Relaxed crystal structures

GeSb4Se7 (P-3m1), relaxed in optB86b-vdW:
{"group": "P-3m1", "cell": {"a": 4.04, "c": 22.354}, "sites": [["Ge", "1a", 0, 0, 0], ["Sb", "2d", "1/3", "2/3", 0.1567], ["Sb", "2d", "1/3", "2/3", 0.4155], ["Se", "1b", 0, 0, 0.5], ["Se", "2c", 0, 0, 0.2267], ["Se", "2d", "1/3", "2/3", 0.6548], ["Se", "2d", "1/3", "2/3", 0.9287]]}

Cs2K7Sb3 (P-3m1), relaxed in optB86b-vdW:
{"group": "P-3m1", "cell": {"a": 6.003, "c": 14.709}, "sites": [["Sb", "1a", 0, 0, 0], ["Sb", "2d", "1/3", "2/3", 0.6642], ["K", "1b", 0, 0, 0.5], ["Cs", "2d", "1/3", "2/3", 0.1691], ["K", "2c", 0, 0, 0.2534], ["K", "2d", "1/3", "2/3", 0.9171], ["K", "2d", "1/3", "2/3", 0.42]]}

Na2Li7Sb3 (P-3m1), relaxed in optB86b-vdW:
{"group": "P-3m1", "cell": {"a": 4.74, "c": 11.634}, "sites": [["Sb", "1a", 0, 0, 0], ["Sb", "2d", "1/3", "2/3", 0.6625], ["Li", "1b", 0, 0, 0.5], ["Na", "2d", "1/3", "2/3", 0.1681], ["Li", "2c", 0, 0, 0.2572], ["Li", "2d", "1/3", "2/3", 0.9164], ["Li", "2d", "1/3", "2/3", 0.4214]]}

Na2Li7As3 (P-3m1), relaxed in optB86b-vdW:
{"group": "P-3m1", "cell": {"a": 4.448, "c": 10.973}, "sites": [["As", "1a", 0, 0, 0], ["As", "2d", "1/3", "2/3", 0.6616], ["Li", "1b", 0, 0, 0.5], ["Na", "2d", "1/3", "2/3", 0.1694], ["Li", "2c", 0, 0, 0.2591], ["Li", "2d", "1/3", "2/3", 0.9179], ["Li", "2d", "1/3", "2/3", 0.4228]]}

NaLi8Sb3 (P-3m1), relaxed in optB86b-vdW:
{"group": "P-3m1", "cell": {"a": 4.676, "c": 11.481}, "sites": [["Sb", "1a", 0, 0, 0], ["Sb", "2d", "1/3", "2/3", 0.6717], ["Na", "1b", 0, 0, 0.5], ["Li", "2d", "1/3", "2/3", 0.1655], ["Li", "2c", 0, 0, 0.2438], ["Li", "2d", "1/3", "2/3", 0.9183], ["Li", "2d", "1/3", "2/3", 0.4097]]}

Li6LaYAs4 (P-3m1), relaxed in optB86b-vdW:
{"group": "P-3m1", "cell": {"a": 4.271, "c": 13.755}, "sites": [["La", "1a", 0, 0, 0], ["Y", "1b", 0, 0, 0.5], ["Li", "2c", 0, 0, 0.2549], ["As", "2d", "1/3", "2/3", 0.1343], ["As", "2d", "1/3", "2/3", 0.6214], ["Li", "2d", "1/3", "2/3", 0.3297], ["Li", "2d", "1/3", "2/3", 0.8149]]}

Li4Ba3SrAs4 (P-3m1), relaxed in r2SCAN:
{"group": "P-3m1", "cell": {"a": 4.595, "c": 17.347}, "sites": [["Sr", "1a", 0, 0, 0], ["Ba", "1b", 0, 0, 0.5], ["Ba", "2c", 0, 0, 0.2431], ["As", "2d", "1/3", "2/3", 0.1145], ["Li", "2d", "1/3", "2/3", 0.8909], ["Li", "2d", "1/3", "2/3", 0.3714], ["As", "2d", "1/3", "2/3", 0.6285]]}

KNa3Be4Sb4 (P-3m1), relaxed in r2SCAN:
{"group": "P-3m1", "cell": {"a": 4.17, "c": 19.248}, "sites": [["K", "1a", 0, 0, 0], ["Na", "1b", 0, 0, 0.5], ["Na", "2c", 0, 0, 0.2597], ["Sb", "2d", "1/3", "2/3", 0.1402], ["Be", "2d", "1/3", "2/3", 0.8576], ["Be", "2d", "1/3", "2/3", 0.3801], ["Sb", "2d", "1/3", "2/3", 0.62]]}

RbK3Cu4Te4 (P-3m1), relaxed in r2SCAN:
{"group": "P-3m1", "cell": {"a": 4.443, "c": 20.481}, "sites": [["Rb", "1a", 0, 0, 0], ["K", "1b", 0, 0, 0.5], ["K", "2c", 0, 0, 0.2545], ["Te", "2d", "1/3", "2/3", 0.1319], ["Cu", "2d", "1/3", "2/3", 0.8677], ["Cu", "2d", "1/3", "2/3", 0.3771], ["Te", "2d", "1/3", "2/3", 0.6228]]}

RbK3Cu4Se4 (P-3m1), relaxed in optB86b-vdW:
{"group": "P-3m1", "cell": {"a": 4.181, "c": 19.372}, "sites": [["Rb", "1a", 0, 0, 0], ["K", "1b", 0, 0, 0.5], ["K", "2c", 0, 0, 0.2546], ["Se", "2d", "1/3", "2/3", 0.132], ["Cu", "2d", "1/3", "2/3", 0.868], ["Cu", "2d", "1/3", "2/3", 0.3776], ["Se", "2d", "1/3", "2/3", 0.6226]]}

K3NaCu4Se4 (P-3m1), relaxed in optB86b-vdW:
{"group": "P-3m1", "cell": {"a": 4.163, "c": 18.326}, "sites": [["Na", "1a", 0, 0, 0], ["K", "1b", 0, 0, 0.5], ["K", "2c", 0, 0, 0.2399], ["Se", "2d", "1/3", "2/3", 0.1105], ["Cu", "2d", "1/3", "2/3", 0.8927], ["Cu", "2d", "1/3", "2/3", 0.37], ["Se", "2d", "1/3", "2/3", 0.63]]}

K3NaCu4Se4 (P4mm), relaxed in optB86b-vdW:
{"group": "P4mm", "cell": {"a": 4.219, "c": 14.726}, "sites": [["Cu", "2c", 0.5, 0, 0], ["Se", "1a", 0, 0, 0.0988], ["K", "1b", 0.5, 0.5, 0.1726], ["K", "1a", 0, 0, 0.3355], ["Se", "1b", 0.5, 0.5, 0.4126], ["Cu", "2c", 0.5, 0, 0.5101], ["Se", "1a", 0, 0, 0.6097], ["Na", "1b", 0.5, 0.5, 0.6607], ["K", "1a", 0, 0, 0.8285], ["Se", "1b", 0.5, 0.5, 0.9034]]}

K3NaCu4Se4 (Pmm2), relaxed in optB86b-vdW:
{"group": "Pmm2", "cell": {"a": 6.382, "b": 6.028, "c": 8.112}, "sites": [["Cu", "2g", 0, 0.2582, 0], ["Cu", "2h", 0.5, 0.2503, 0.4882], ["Se", "1a", 0, 0, 0.206], ["Se", "1b", 0, 0.5, 0.7825], ["Se", "1c", 0.5, 0, 0.6982], ["Se", "1d", 0.5, 0.5, 0.2773], ["Na", "1a", 0, 0, 0.6727], ["K", "1b", 0, 0.5, 0.3733], ["K", "1c", 0.5, 0, 0.1216], ["K", "1d", 0.5, 0.5, 0.859]]}
